Relaxed structures: Pmn21 Cu2HgSiSe4(010) on Cmcm AgCuS(100)

1 cell of Cu2HgSiSe4(010) on 1 of AgCuS(100), with [001] along [010]; the film is strained by +2.2% and +1.4% in the plane and −1.5% along its normal. The learned potential PET-MAD placed the film on the substrate, for up to three pairs of terminations. DFT then relaxed up to 6 Å on each side of the interface, with the rest of the substrate held and the rest of the film rigid, and the same atoms of each slab alone.

The interface (24 Ag, 40 Cu, 8 Hg, 24 S, 32 Se and 8 Si atoms), relaxed in r2SCAN+rVV10:
136
Lattice="6.7183 0 0 0 8.1124 0 0 0 64" pbc="T T F"
S 4.562 2.02 7.729
S 2.158 6.076 7.718
Ag 3.376 4.06 8.248
Ag 3.348 8.11 8.269
Cu 6.482 2.031 8.683
Cu 0.241 6.07 8.676
Cu 4.181 2.032 9.931
Cu 2.527 6.076 9.926
S 5.276 6.106 10.045
S 1.445 2.051 10.056
Ag 6.674 4.052 10.347
Ag 0.055 8.104 10.326
Ag 3.367 8.111 11.847
Ag 3.363 4.064 11.873
Cu 0.342 2.026 12.049
Cu 6.364 6.094 12.045
S 4.743 2.031 12.074
S 1.972 6.09 12.071
Ag 0 0 14.014
S 1.361 2.028 14.014
Cu 3.635 2.028 14.014
Ag 0 4.056 14.014
Cu 3.083 6.084 14.014
S 5.357 6.084 14.014
Ag 3.359 0 15.981
Cu 0.276 2.028 15.981
S 4.72 2.028 15.981
Ag 3.359 4.056 15.981
S 1.998 6.084 15.981
Cu 6.442 6.084 15.981
Ag 0 0 17.948
S 1.361 2.028 17.948
Cu 3.635 2.028 17.948
Ag 0 4.056 17.948
Cu 3.083 6.084 17.948
S 5.357 6.084 17.948
Ag 3.359 0 19.915
Cu 0.276 2.028 19.915
S 4.72 2.028 19.915
Ag 3.359 4.056 19.915
S 1.998 6.084 19.915
Cu 6.442 6.084 19.915
Ag 0 0 21.882
S 1.361 2.028 21.882
Cu 3.635 2.028 21.882
Ag 0 4.056 21.882
Cu 3.083 6.084 21.882
S 5.357 6.084 21.882
Ag 3.359 0 23.849
Cu 0.276 2.028 23.849
S 4.72 2.028 23.849
Ag 3.359 4.056 23.849
S 1.998 6.084 23.849
Cu 6.442 6.084 23.849
S 5.329 5.911 25.733
Ag 6.299 0.086 25.794
S 1.327 1.859 25.826
Cu 3.654 1.971 25.833
Ag 0.294 4.082 25.806
Cu 3.057 6.026 25.828
Ag 2.804 3.941 27.645
Cu 6.546 6.132 27.575
Ag 3.953 7.955 27.635
Cu 0.202 2.115 27.758
S 2.065 6.322 27.82
S 4.583 2.232 27.866
Ag 6.246 0.004 29.453
S 5.469 5.824 29.497
Cu 3.249 1.713 29.574
Ag 0.723 4.321 29.596
Cu 3.135 5.856 29.681
S 1.019 1.923 29.836
Cu 6.472 1.546 31.742
Cu 6.092 5.616 31.704
Se 3.953 1.228 31.839
Se 3.566 5.608 32.015
Se 0.529 7.585 32.65
Si 2.828 7.566 32.885
Se 0.031 3.628 32.961
Hg 2.649 3.185 33.124
Se 3.406 7.698 35.108
Hg 6.075 7.688 35.056
Si 6.159 3.633 35.208
Se 3.861 3.655 35.495
Cu 2.74 1.631 36.181
Cu 2.739 5.675 36.195
Se 0.33 1.796 36.296
Se 0.333 5.462 36.297
Se 3.689 1.407 38.424
Se 3.692 5.852 38.422
Cu 6.105 1.608 38.532
Cu 6.11 5.651 38.535
Se 0.486 7.687 39.267
Si 2.796 7.685 39.501
Se 0.03 3.628 39.664
Hg 2.707 3.631 39.681
Se 3.388 7.686 41.727
Hg 6.066 7.684 41.709
Si 6.155 3.63 41.89
Se 3.845 3.63 42.123
Cu 2.749 1.597 42.855
Cu 2.748 5.662 42.857
Se 0.33 1.796 42.967
Se 0.333 5.462 42.968
Se 3.689 1.407 45.095
Se 3.692 5.852 45.093
Cu 6.105 1.608 45.203
Cu 6.11 5.651 45.206
Se 0.486 7.687 45.938
Si 2.796 7.685 46.171
Se 0.03 3.628 46.334
Hg 2.707 3.631 46.351
Se 3.388 7.686 48.398
Hg 6.066 7.684 48.38
Si 6.155 3.63 48.561
Se 3.845 3.63 48.793
Cu 2.749 1.597 49.526
Cu 2.748 5.662 49.528
Se 0.33 1.796 49.638
Se 0.333 5.462 49.639
Se 3.689 1.407 51.766
Se 3.692 5.852 51.763
Cu 6.105 1.608 51.874
Cu 6.11 5.651 51.877
Se 0.492 7.686 52.574
Si 2.79 7.684 52.812
Se 0.017 3.63 52.984
Hg 2.707 3.626 53.133
Se 3.439 7.682 55.011
Hg 6.17 7.689 55.083
Si 6.196 3.632 55.234
Cu 2.53 1.711 55.496
Cu 2.532 5.538 55.497
Se 3.899 3.625 55.654
Se 0.339 1.808 56.31
Se 0.338 5.453 56.312

The strained slab of Pmn21 Cu2HgSiSe4(010) alone (16 Cu, 8 Hg, 32 Se and 8 Si atoms), relaxed in r2SCAN+rVV10:
64
Lattice="6.7183 0 0 0 8.1124 0 0 0 38.4" pbc="T T F"
Se 3.709 1.392 6.919
Se 3.71 5.874 6.918
Se 0.544 7.688 7.585
Cu 5.905 1.487 7.73
Cu 5.905 5.777 7.732
Si 2.853 7.689 8.016
Hg 2.849 3.634 8.144
Se 0.103 3.632 8.196
Hg 6.086 7.686 10.11
Se 3.383 7.69 10.258
Si 6.162 3.632 10.398
Se 3.86 3.632 10.648
Cu 2.747 1.609 11.356
Cu 2.749 5.657 11.354
Se 0.335 1.798 11.463
Se 0.338 5.464 11.464
Se 3.694 1.41 13.591
Se 3.697 5.854 13.588
Cu 6.11 1.61 13.699
Cu 6.116 5.653 13.701
Se 0.491 7.689 14.434
Si 2.802 7.687 14.667
Se 0.035 3.631 14.83
Hg 2.712 3.633 14.847
Se 3.393 7.688 16.893
Hg 6.071 7.686 16.876
Si 6.16 3.632 17.056
Se 3.85 3.632 17.289
Cu 2.754 1.6 18.022
Cu 2.754 5.664 18.023
Se 0.335 1.798 18.133
Se 0.338 5.464 18.134
Se 3.694 1.41 20.261
Se 3.697 5.854 20.259
Cu 6.11 1.61 20.369
Cu 6.116 5.653 20.372
Se 0.491 7.689 21.105
Si 2.802 7.687 21.337
Se 0.035 3.631 21.501
Hg 2.712 3.633 21.517
Hg 6.071 7.686 23.546
Se 3.393 7.688 23.564
Si 6.16 3.632 23.727
Se 3.85 3.632 23.96
Cu 2.754 1.6 24.692
Cu 2.754 5.664 24.694
Se 0.335 1.798 24.804
Se 0.338 5.464 24.805
Se 3.694 1.41 26.932
Se 3.697 5.854 26.93
Cu 6.11 1.61 27.04
Cu 6.116 5.653 27.043
Se 0.497 7.689 27.74
Si 2.795 7.687 27.978
Se 0.022 3.633 28.151
Hg 2.712 3.628 28.299
Se 3.445 7.684 30.177
Hg 6.176 7.691 30.249
Si 6.201 3.634 30.401
Cu 2.535 1.713 30.662
Cu 2.537 5.54 30.664
Se 3.904 3.627 30.821
Se 0.344 1.811 31.477
Se 0.343 5.455 31.479
